Trigonal SrRhO6Cl from first principles

SrRhO6Cl was derived from SrRhO6I (P312; itself a constructed crystal) by replacing I by Cl.

Structure relaxed by HSE06 in the program VASP. Also run on that structure: RPA@r2SCAN (VASP). Relaxed separately: r2SCAN (VASP).

Computing times, on virtual CPUs of a shared Intel Xeon server
Method | k-points | One run
HSE06 (VASP) | 3×3×3 | not given
r2SCAN (VASP) | 6×6×5 | not given
M11-L (VASP) | 6×6×5 | not given
TPSS (VASP) | 6×6×5 | not given
CAM-B3LYP (VASP) | 3×3×3 | not given
RPA@r2SCAN (VASP) | n/a | not given
HSE06+BSE (VASP) | 8×8×7 | not given
PBEsol+DMFT (w2dynamics) | 10×10×8 | 18 min on 8 CPUs
One run is the wall time to compute the 9-atom cell from scratch, at fixed geometry with those k-points, plus any analysis of its bands, orbitals and charges, which differs between methods. Semilocal runs correct the energies, forces and stresses of HSE06 (VASP) for a coarse k-mesh, and a single run's time leaves them out. The time of a method with +BSE in its name includes its semilocal bands and screening, but not the run whose gap it borrows. The RPA's time for a cell covers about twenty starts of its program, on the primitive cell and several k-meshes, which count as one run. DMFT's k-points and times are for primitive cells, which can have fewer atoms, and one run covers its bands and all the iterations of its loop.

A machine-learned potential finds that this structure, once disturbed, distorts and gains at least 71 meV per atom. The RPA's numerical error is about 5 meV per atom in a crystal with a clear gap and 15 in one without, or at times three times that, so it doesn't resolve smaller differences. The HSE06 k-mesh is coarse, which can put its gap about 0.05 eV off.

The crystal is trigonal (P312). Its primitive cell in fractional coordinates:
a, b, c = 4.905, 4.905, 5.309 Å; α, β, γ = 90°, 90°, 120°
O 0.3945 0.0476 0.6822
O 0.9524 0.3469 0.6822
O 0.6531 0.6055 0.6822
O 0.9524 0.6055 0.3178
O 0.6531 0.0476 0.3178
O 0.3945 0.3469 0.3178
Sr 0 0 0
Rh 0.3333 0.6667 0.5
Cl 0.6667 0.3333 0.5

At 0 K, the machine-learned potential SevenNet-0+D3(BJ) finds it unstable, with imaginary vibration at the zone centre (down to 156i cm⁻¹).

Property | Method and value
Band gap (eV) | HSE06 gives 3.39, r2SCAN gives 1.21
Formation energy (eV/atom) | HSE06 gives −0.673, r2SCAN gives −0.784, RPA@r2SCAN gives −0.632
Volume per atom (Å³) | HSE06 gives 12.29, r2SCAN gives 12.65
Harmonic-mean hole mass (m_e) | r2SCAN gives 2.55

In HSE06 the gap is indirect. In VASP, PBEsol gives a formation energy of −0.825 eV/atom (while in GPAW it gives −0.759 eV/atom). CAM-B3LYP typically makes a semiconductor's gap 2.5 eV too wide. The hybrid CAM-B3LYP in the program VASP disagrees on the band gap, giving 6.62 eV. Dynamical mean-field theory (PBEsol+DMFT in w2dynamics; U = 4.5 eV and J = 0.67 eV on Rh d; a static U of 4 eV on Cl p and 8 eV on O p) describes the paramagnet at 600 K. Such results depend on U and J, and a gap is typically 0.6 eV off. The paramagnet is an insulator, whose states are 71% Rh d just below the gap and 36% just above. It has a gap of about 2.8 eV and no large unscreened d moment. Excitons were added by the Bethe-Salpeter equation (HSE06+BSE, in VASP), on r2SCAN bands moved rigidly to the gap of HSE06. In tests, such excitons' binding energies lay 10 to 90% above those of published calculations. The ions are held still. In a polar crystal their screening weakens the real binding, at times severalfold if it is well under 1 eV. HSE06's gap is often 1 to 3 eV too narrow in a wide-gap crystal, and about 1 eV in a thin film, which puts the excitons too low by as much, and an index up to 15% too high. In HSE06+BSE, the lowest direct exciton's binding energy is 1.11 eV and the lowest bright exciton's energy is 2.60 eV. The binding energy counts from the smallest direct gap, and that exciton is dark or weak.